Relaxed structures: R-3m Bi4Se3(0001) on Cm AlGa3N4(010) [wurtzite (11-20)]

7 cells of Bi4Se3(0001) on 2 of AlGa3N4(010), with [5-4-10] along [001]; the film is strained by +4.9% and −3.2% in the plane and −0.8% along its normal. The learned potential PET-MAD placed the film on the substrate, for up to three pairs of terminations. DFT then relaxed up to 6 Å on each side of the interface, with the rest of the substrate held and the rest of the film rigid, and the same atoms of each slab alone.

The interface (24 Al, 28 Bi, 72 Ga, 96 N and 21 Se atoms), relaxed in r2SCAN+rVV10:
241
Lattice="-10.9508 0 0 -5.4764 -10.2742 0 0 0 44.8" pbc="T T F"
N -15.55 -9.629 7.02
N -10.075 -9.629 7.02
N -13.671 -7.058 7.128
N -8.196 -7.058 7.128
N -10.048 -4.421 7.062
N -4.573 -4.421 7.062
N -8.239 -1.91 7.076
N -2.764 -1.91 7.076
Ga -9.869 -7.825 7.284
Ga -4.394 -7.825 7.284
Ga -8.414 -5.245 7.269
Ga -2.938 -5.245 7.269
Al -9.859 -2.663 7.303
Al -4.383 -2.663 7.303
Ga -8.394 -0.103 7.272
Ga -2.919 -0.103 7.272
Ga -10.977 -10.272 8.588
Ga -5.502 -10.272 8.588
N -12.781 -9.584 8.629
N -7.306 -9.584 8.629
Al -12.762 -7.685 8.621
Al -7.287 -7.685 8.621
N -10.992 -7.071 8.639
N -5.516 -7.071 8.639
Ga -10.965 -5.12 8.589
Ga -5.49 -5.12 8.589
N -12.778 -4.493 8.63
N -7.302 -4.493 8.63
Ga -7.282 -2.554 8.6
Ga -1.807 -2.554 8.6
N -10.915 -1.951 8.653
N -5.44 -1.951 8.653
Ga -13.69 -10.26 10.246
Ga -8.214 -10.26 10.246
N -15.528 -9.641 10.209
N -10.052 -9.641 10.209
Ga -10.033 -7.693 10.246
Ga -4.557 -7.693 10.246
N -13.644 -7.101 10.227
N -8.168 -7.101 10.227
Ga -8.221 -5.138 10.24
Ga -2.745 -5.138 10.24
N -10.043 -4.46 10.214
N -4.568 -4.46 10.214
Al -10.03 -2.558 10.246
Al -4.554 -2.558 10.246
N -8.238 -1.939 10.222
N -2.763 -1.939 10.222
N -12.769 -9.585 11.803
N -7.293 -9.585 11.803
Al -12.774 -7.687 11.803
Al -7.298 -7.687 11.803
N -10.986 -7.069 11.803
N -5.511 -7.069 11.803
Ga -10.942 -5.117 11.803
Ga -5.466 -5.117 11.803
N -12.775 -4.5 11.803
N -7.3 -4.5 11.803
Ga -7.299 -2.556 11.803
Ga -1.824 -2.556 11.803
N -10.91 -1.962 11.803
N -5.435 -1.962 11.803
Ga -5.476 -0.001 11.803
Ga 0 -0.001 11.803
Ga -13.68 -10.254 13.383
Ga -8.204 -10.254 13.383
N -15.513 -9.637 13.383
N -10.038 -9.637 13.383
Ga -10.037 -7.693 13.383
Ga -4.562 -7.693 13.383
N -13.648 -7.099 13.383
N -8.173 -7.099 13.383
Ga -8.214 -5.138 13.383
Ga -2.738 -5.138 13.383
N -10.03 -4.448 13.383
N -4.555 -4.448 13.383
Al -10.036 -2.55 13.383
Al -4.56 -2.55 13.383
N -8.248 -1.932 13.383
N -2.773 -1.932 13.383
N -12.769 -9.585 14.964
N -7.293 -9.585 14.964
Al -12.774 -7.687 14.964
Al -7.298 -7.687 14.964
N -10.986 -7.069 14.964
N -5.511 -7.069 14.964
Ga -10.942 -5.117 14.964
Ga -5.466 -5.117 14.964
N -12.775 -4.5 14.964
N -7.3 -4.5 14.964
Ga -7.299 -2.556 14.964
Ga -1.824 -2.556 14.964
N -10.91 -1.962 14.964
N -5.435 -1.962 14.964
Ga -5.476 -0.001 14.964
Ga 0 -0.001 14.964
Ga -13.68 -10.254 16.545
Ga -8.204 -10.254 16.545
N -15.513 -9.637 16.545
N -10.038 -9.637 16.545
Ga -10.037 -7.693 16.545
Ga -4.562 -7.693 16.545
N -13.648 -7.099 16.545
N -8.173 -7.099 16.545
Ga -8.214 -5.138 16.545
Ga -2.738 -5.138 16.545
N -10.03 -4.448 16.545
N -4.555 -4.448 16.545
Al -10.036 -2.55 16.545
Al -4.56 -2.55 16.545
N -8.248 -1.932 16.545
N -2.773 -1.932 16.545
N -12.769 -9.585 18.125
N -7.293 -9.585 18.125
Al -12.774 -7.687 18.125
Al -7.298 -7.687 18.125
N -10.986 -7.069 18.125
N -5.511 -7.069 18.125
Ga -10.942 -5.117 18.125
Ga -5.466 -5.117 18.125
N -12.775 -4.5 18.125
N -7.3 -4.5 18.125
Ga -7.299 -2.556 18.125
Ga -1.824 -2.556 18.125
N -10.91 -1.962 18.125
N -5.435 -1.962 18.125
Ga -5.476 -0.001 18.125
Ga 0 -0.001 18.125
Ga -13.681 -10.254 19.704
Ga -8.205 -10.249 19.707
N -15.512 -9.636 19.703
N -10.037 -9.631 19.705
Ga -10.035 -7.689 19.706
Ga -4.565 -7.694 19.699
N -13.655 -7.092 19.692
N -8.177 -7.095 19.704
Ga -8.213 -5.137 19.711
Ga -2.738 -5.133 19.705
N -10.03 -4.453 19.711
N -4.555 -4.448 19.706
Al -10.033 -2.553 19.702
Al -4.556 -2.548 19.699
N -8.245 -1.931 19.704
N -2.768 -1.927 19.702
Al -12.766 -7.688 21.245
Ga -10.951 -10.268 21.278
N -12.772 -9.589 21.282
N -7.301 -9.589 21.285
Al -7.298 -7.688 21.277
N -10.977 -7.067 21.29
N -5.51 -7.067 21.267
Ga -10.941 -5.117 21.289
Ga -5.479 -5.12 21.272
N -12.773 -4.49 21.284
N -7.313 -4.501 21.3
Ga -7.295 -2.558 21.27
Ga -1.811 -2.546 21.271
N -10.902 -1.964 21.273
N -5.435 -1.955 21.264
Ga -0.007 -0.004 21.274
N -13.665 -7.064 22.814
Ga -13.7 -10.26 22.887
Ga -8.207 -10.239 22.91
N -15.508 -9.631 22.854
N -10.031 -9.602 22.882
Ga -10.024 -7.667 22.91
Ga -4.554 -7.698 22.865
N -8.179 -7.087 22.877
Ga -8.218 -5.134 22.93
Ga -2.749 -5.111 22.871
N -10.034 -4.449 22.898
N -4.554 -4.433 22.864
Al -10.039 -2.548 22.891
Al -4.545 -2.534 22.86
N -8.257 -1.93 22.876
N -2.778 -1.913 22.854
Al -12.66 -7.761 24.19
Al -7.151 -7.767 24.303
Ga -5.574 -5.225 24.298
Ga -7.15 -2.666 24.258
Ga -1.735 -2.589 24.324
N -5.453 -1.889 24.338
Ga -5.636 -0.06 24.284
Ga -0.101 -0.062 24.334
N -7.282 -9.565 24.433
N -12.797 -9.54 24.417
N -5.475 -7.067 24.39
N -11.026 -7.01 24.433
Ga -11.046 -5.14 24.39
N -10.948 -1.924 24.377
N -12.821 -4.46 24.457
N -7.288 -4.495 24.48
Bi -3.308 -5.289 26.472
Bi -14.99 -9.928 26.76
Bi -10.837 -8.422 26.84
Bi -2.61 -1.06 26.813
Bi -10.275 -4.068 26.97
Bi -7.29 -6.959 27.121
Bi -6.45 -2.599 27.219
Bi -13.47 -7.774 28.164
Bi -12.825 -3.546 28.46
Bi -6.444 -9.477 28.554
Bi -5.556 -5.084 28.689
Bi -8.955 -1.96 28.688
Bi -4.886 -0.584 28.744
Bi -9.686 -6.431 28.793
Se -5.101 -7.383 31.134
Se -12.17 -5.914 31.142
Se -8.235 -4.426 31.128
Se -11.379 -1.518 31.149
Se -7.466 -0.029 31.109
Se -9.004 -8.837 31.166
Se -4.316 -2.973 31.154
Bi -15.328 -9.808 32.643
Bi -11.417 -8.34 32.643
Bi -7.506 -6.872 32.643
Bi -3.595 -5.405 32.643
Bi -10.634 -3.937 32.643
Bi -6.723 -2.469 32.643
Bi -2.812 -1.001 32.643
Se -6.789 -9.283 34.44
Se -13.828 -7.815 34.44
Se -9.917 -6.348 34.44
Se -6.006 -4.88 34.44
Se -2.095 -3.412 34.44
Se -9.134 -1.944 34.44
Se -5.223 -0.477 34.44
Bi -13.116 -10.216 36.324
Bi -9.205 -8.748 36.324
Bi -5.294 -7.281 36.324
Bi -12.334 -5.813 36.324
Bi -8.422 -4.345 36.324
Bi -4.511 -2.878 36.324
Bi -11.551 -1.41 36.324
Se -15.503 -9.713 37.762
Se -11.592 -8.245 37.762
Se -7.681 -6.777 37.762
Se -3.77 -5.309 37.762
Se -10.809 -3.842 37.762
Se -6.898 -2.374 37.762
Se -2.987 -0.906 37.762

The strained slab of R-3m Bi4Se3(0001) alone (28 Bi and 21 Se atoms), relaxed in r2SCAN+rVV10:
49
Lattice="-10.9508 0 0 -5.4764 -10.2742 0 0 0 24" pbc="T T F"
Bi -15.118 -9.963 6.594
Bi -11.207 -8.495 6.594
Bi -7.296 -7.028 6.593
Bi -3.385 -5.56 6.593
Bi -10.424 -4.092 6.594
Bi -6.513 -2.624 6.594
Bi -2.602 -1.157 6.593
Bi -6.576 -9.443 8.306
Bi -13.615 -7.975 8.306
Bi -9.704 -6.507 8.306
Bi -5.793 -5.04 8.306
Bi -12.833 -3.572 8.306
Bi -8.921 -2.104 8.306
Bi -5.011 -0.636 8.306
Se -9.035 -8.855 10.818
Se -5.124 -7.388 10.817
Se -12.164 -5.92 10.817
Se -8.252 -4.452 10.817
Se -4.341 -2.984 10.817
Se -11.381 -1.517 10.817
Se -7.47 -0.049 10.818
Bi -15.341 -9.818 12.321
Bi -11.43 -8.35 12.321
Bi -7.519 -6.882 12.321
Bi -3.608 -5.415 12.321
Bi -10.648 -3.947 12.321
Bi -6.736 -2.479 12.321
Bi -2.825 -1.011 12.321
Se -6.802 -9.293 14.117
Se -13.841 -7.825 14.117
Se -9.93 -6.358 14.117
Se -6.019 -4.89 14.117
Se -2.108 -3.422 14.117
Se -9.148 -1.954 14.117
Se -5.236 -0.487 14.117
Bi -13.129 -10.226 16.002
Bi -9.218 -8.758 16.002
Bi -5.307 -7.291 16.002
Bi -12.347 -5.823 16.002
Bi -8.436 -4.355 16.002
Bi -4.524 -2.887 16.002
Bi -11.564 -1.42 16.002
Se -15.516 -9.723 17.44
Se -11.605 -8.255 17.44
Se -7.694 -6.787 17.44
Se -3.783 -5.319 17.44
Se -10.822 -3.852 17.44
Se -6.911 -2.384 17.44
Se -3 -0.916 17.44

The interface (24 Al, 28 Bi, 72 Ga, 96 N and 21 Se atoms), relaxed in r2SCAN+rVV10:
241
Lattice="-10.9508 0 0 -5.4764 -10.2742 0 0 0 44.8" pbc="T T F"
N -15.55 -9.629 7.106
N -10.075 -9.629 7.106
N -10.048 -4.421 7.148
N -4.573 -4.421 7.148
N -13.671 -7.058 7.214
N -8.196 -7.058 7.214
N -8.239 -1.91 7.161
N -2.764 -1.91 7.161
Ga -9.869 -7.825 7.37
Ga -4.394 -7.825 7.37
Ga -8.414 -5.245 7.355
Ga -2.938 -5.245 7.355
Al -9.859 -2.663 7.389
Al -4.383 -2.663 7.389
Ga -8.394 -0.103 7.358
Ga -2.919 -0.103 7.358
Ga -10.977 -10.272 8.674
Ga -5.502 -10.272 8.674
N -12.781 -9.584 8.714
N -7.306 -9.584 8.714
Al -12.762 -7.685 8.707
Al -7.287 -7.685 8.707
N -10.992 -7.071 8.724
N -5.516 -7.071 8.724
Ga -10.965 -5.12 8.675
Ga -5.49 -5.12 8.675
N -12.778 -4.493 8.716
N -7.302 -4.493 8.716
Ga -7.282 -2.554 8.685
Ga -1.807 -2.554 8.685
N -10.915 -1.951 8.739
N -5.44 -1.951 8.739
Ga -13.69 -10.26 10.332
Ga -8.214 -10.26 10.332
N -15.528 -9.641 10.295
N -10.052 -9.641 10.295
Ga -10.033 -7.693 10.332
Ga -4.557 -7.693 10.332
N -13.644 -7.101 10.313
N -8.168 -7.101 10.313
Ga -8.221 -5.138 10.325
Ga -2.745 -5.138 10.325
N -10.043 -4.46 10.3
N -4.568 -4.46 10.3
Al -10.03 -2.558 10.331
Al -4.554 -2.558 10.331
N -8.238 -1.939 10.307
N -2.763 -1.939 10.307
N -12.769 -9.585 11.888
N -7.293 -9.585 11.888
Al -12.774 -7.687 11.888
Al -7.298 -7.687 11.888
N -10.986 -7.069 11.888
N -5.511 -7.069 11.888
Ga -10.942 -5.117 11.888
Ga -5.466 -5.117 11.888
N -12.775 -4.5 11.888
N -7.3 -4.5 11.888
Ga -7.299 -2.556 11.888
Ga -1.824 -2.556 11.888
N -10.91 -1.962 11.888
N -5.435 -1.962 11.888
Ga -5.476 -0.001 11.888
Ga 0 -0.001 11.888
Ga -13.68 -10.254 13.469
Ga -8.204 -10.254 13.469
N -15.513 -9.637 13.469
N -10.038 -9.637 13.469
Ga -10.037 -7.693 13.469
Ga -4.562 -7.693 13.469
N -13.648 -7.099 13.469
N -8.173 -7.099 13.469
Ga -8.214 -5.138 13.469
Ga -2.738 -5.138 13.469
N -10.03 -4.448 13.469
N -4.555 -4.448 13.469
Al -10.036 -2.55 13.469
Al -4.56 -2.55 13.469
N -8.248 -1.932 13.469
N -2.773 -1.932 13.469
N -12.769 -9.585 15.05
N -7.293 -9.585 15.05
Al -12.774 -7.687 15.05
Al -7.298 -7.687 15.05
N -10.986 -7.069 15.05
N -5.511 -7.069 15.05
Ga -10.942 -5.117 15.05
Ga -5.466 -5.117 15.05
N -12.775 -4.5 15.05
N -7.3 -4.5 15.05
Ga -7.299 -2.556 15.05
Ga -1.824 -2.556 15.05
N -10.91 -1.962 15.05
N -5.435 -1.962 15.05
Ga -5.476 -0.001 15.05
Ga 0 -0.001 15.05
Ga -13.68 -10.254 16.631
Ga -8.204 -10.254 16.631
N -15.513 -9.637 16.631
N -10.038 -9.637 16.631
Ga -10.037 -7.693 16.631
Ga -4.562 -7.693 16.631
N -13.648 -7.099 16.631
N -8.173 -7.099 16.631
Ga -8.214 -5.138 16.631
Ga -2.738 -5.138 16.631
N -10.03 -4.448 16.631
N -4.555 -4.448 16.631
Al -10.036 -2.55 16.631
Al -4.56 -2.55 16.631
N -8.248 -1.932 16.631
N -2.773 -1.932 16.631
N -12.769 -9.585 18.211
N -7.293 -9.585 18.211
Al -12.774 -7.687 18.211
Al -7.298 -7.687 18.211
N -10.986 -7.069 18.211
N -5.511 -7.069 18.211
Ga -10.942 -5.117 18.211
Ga -5.466 -5.117 18.211
N -12.775 -4.5 18.211
N -7.3 -4.5 18.211
Ga -7.299 -2.556 18.211
Ga -1.824 -2.556 18.211
N -10.91 -1.962 18.211
N -5.435 -1.962 18.211
Ga -5.476 -0.001 18.211
Ga 0 -0.001 18.211
Ga -13.677 -10.254 19.795
Ga -8.207 -10.245 19.792
N -15.509 -9.635 19.787
N -10.039 -9.632 19.791
Ga -10.038 -7.689 19.795
Ga -4.561 -7.693 19.785
N -13.65 -7.097 19.788
N -8.178 -7.094 19.79
Ga -13.686 -5.14 19.791
Ga -8.215 -5.137 19.797
N -10.032 -4.453 19.798
N -4.552 -4.447 19.785
Al -10.03 -2.554 19.783
Al -4.559 -2.547 19.785
N -8.245 -1.931 19.79
N -2.773 -1.924 19.782
Ga -5.481 -5.118 21.339
Ga -1.818 -2.552 21.337
Ga -0.002 -0.003 21.35
Ga -10.958 -10.268 21.366
N -12.778 -9.595 21.379
N -7.297 -9.584 21.368
Al -12.763 -7.695 21.357
Al -7.3 -7.681 21.366
N -10.975 -7.071 21.376
N -5.506 -7.068 21.355
Ga -10.946 -5.124 21.373
N -12.779 -4.497 21.37
N -7.315 -4.5 21.387
Ga -7.294 -2.554 21.362
N -10.904 -1.965 21.351
N -5.437 -1.953 21.35
N -13.649 -7.097 22.934
N -4.549 -4.424 22.92
N -2.786 -1.902 22.93
Ga -13.684 -10.262 23.004
Ga -8.228 -10.223 22.983
N -15.504 -9.629 22.953
N -10.041 -9.614 22.958
Ga -10.04 -7.679 23.01
Ga -4.538 -7.692 22.955
N -8.185 -7.071 22.964
Ga -8.228 -5.121 23.018
Ga -2.761 -5.148 22.965
N -10.042 -4.457 22.994
Al -10.023 -2.56 22.957
Al -4.56 -2.527 22.951
N -8.255 -1.933 22.957
Ga -5.598 -5.191 24.302
Ga -1.688 -2.69 24.27
Ga -0.194 -0.098 24.305
Al -12.686 -7.778 24.396
Al -7.143 -7.722 24.382
Ga -11.1 -5.221 24.424
Ga -7.184 -2.614 24.406
N -10.962 -1.93 24.421
N -5.454 -1.905 24.447
Ga -5.59 -0.058 24.416
N -12.772 -9.584 24.534
N -7.301 -9.512 24.494
N -11.017 -7.066 24.534
N -5.468 -7.016 24.46
N -12.836 -4.498 24.523
N -7.288 -4.463 24.566
Se -10.098 -9.347 26.74
Se -14.094 -7.59 26.687
Se -4.004 -3.455 26.678
Se -7.937 -1.858 26.827
Se -7.232 -6.551 26.852
Se -10.826 -4.704 26.983
Se -0.786 -0.49 27.064
Bi -12.589 -9.57 28.014
Bi -13.416 -5.284 28.193
Bi -6.364 -3.799 28.19
Bi -9.512 -6.79 28.339
Bi -3.302 -1.031 28.286
Bi -5.671 -8.305 28.376
Bi -10.208 -2.333 28.478
Se -7.952 -8.91 30.111
Se -4.829 -5.875 30.105
Se -5.671 -1.653 30.051
Se -11.928 -7.498 30.163
Se -8.715 -4.612 30.168
Se -1.704 -2.99 30.196
Se -9.459 -0.011 30.224
Bi -10.356 -9.393 31.973
Bi -14.267 -7.925 31.973
Bi -7.227 -6.457 31.973
Bi -11.138 -4.989 31.973
Bi -4.098 -3.522 31.973
Bi -8.009 -2.054 31.973
Bi -0.969 -0.586 31.973
Se -12.779 -9.925 33.451
Se -5.739 -8.457 33.451
Se -9.65 -6.989 33.451
Se -13.561 -5.522 33.451
Se -6.521 -4.054 33.451
Se -10.432 -2.586 33.451
Se -3.392 -1.118 33.451
Bi -8.192 -9.024 35.999
Bi -12.103 -7.556 35.999
Bi -5.062 -6.089 35.999
Bi -8.973 -4.621 35.999
Bi -1.933 -3.153 35.999
Bi -5.844 -1.685 35.999
Bi -9.755 -0.218 35.999
Bi -10.607 -9.556 37.727
Bi -14.518 -8.088 37.727
Bi -7.478 -6.62 37.727
Bi -11.389 -5.153 37.727
Bi -4.349 -3.685 37.727
Bi -8.26 -2.217 37.727
Bi -1.22 -0.75 37.727

The strained slab of R-3m Bi4Se3(0001) alone (28 Bi and 21 Se atoms), relaxed in r2SCAN+rVV10:
49
Lattice="-10.9508 0 0 -5.4764 -10.2742 0 0 0 24" pbc="T T F"
Se -10.199 -9.3 6.56
Se -14.11 -7.832 6.561
Se -7.07 -6.365 6.561
Se -10.981 -4.897 6.561
Se -3.941 -3.429 6.56
Se -7.852 -1.961 6.56
Se -0.812 -0.492 6.561
Bi -12.58 -9.795 8
Bi -5.54 -8.326 8.001
Bi -9.452 -6.86 8
Bi -13.362 -5.391 8.001
Bi -6.321 -3.923 8
Bi -10.232 -2.456 8
Bi -3.192 -0.989 8
Se -7.961 -8.885 9.883
Se -11.873 -7.417 9.883
Se -4.833 -5.949 9.883
Se -8.742 -4.481 9.883
Se -1.702 -3.013 9.883
Se -5.613 -1.547 9.883
Se -9.524 -0.079 9.882
Bi -10.347 -9.396 11.686
Bi -14.258 -7.928 11.686
Bi -7.218 -6.46 11.686
Bi -11.129 -4.992 11.686
Bi -4.089 -3.525 11.686
Bi -7.999 -2.057 11.686
Bi -0.96 -0.589 11.686
Se -12.77 -9.928 13.164
Se -5.73 -8.46 13.164
Se -9.641 -6.992 13.164
Se -13.552 -5.524 13.164
Se -6.512 -4.057 13.164
Se -10.423 -2.589 13.164
Se -3.383 -1.121 13.164
Bi -8.182 -9.027 15.712
Bi -12.093 -7.559 15.712
Bi -5.053 -6.091 15.712
Bi -8.964 -4.624 15.712
Bi -1.924 -3.156 15.712
Bi -5.835 -1.688 15.712
Bi -9.746 -0.221 15.712
Bi -10.598 -9.559 17.44
Bi -14.509 -8.091 17.44
Bi -7.469 -6.623 17.44
Bi -11.38 -5.156 17.44
Bi -4.34 -3.688 17.44
Bi -8.251 -2.22 17.44
Bi -1.211 -0.752 17.44
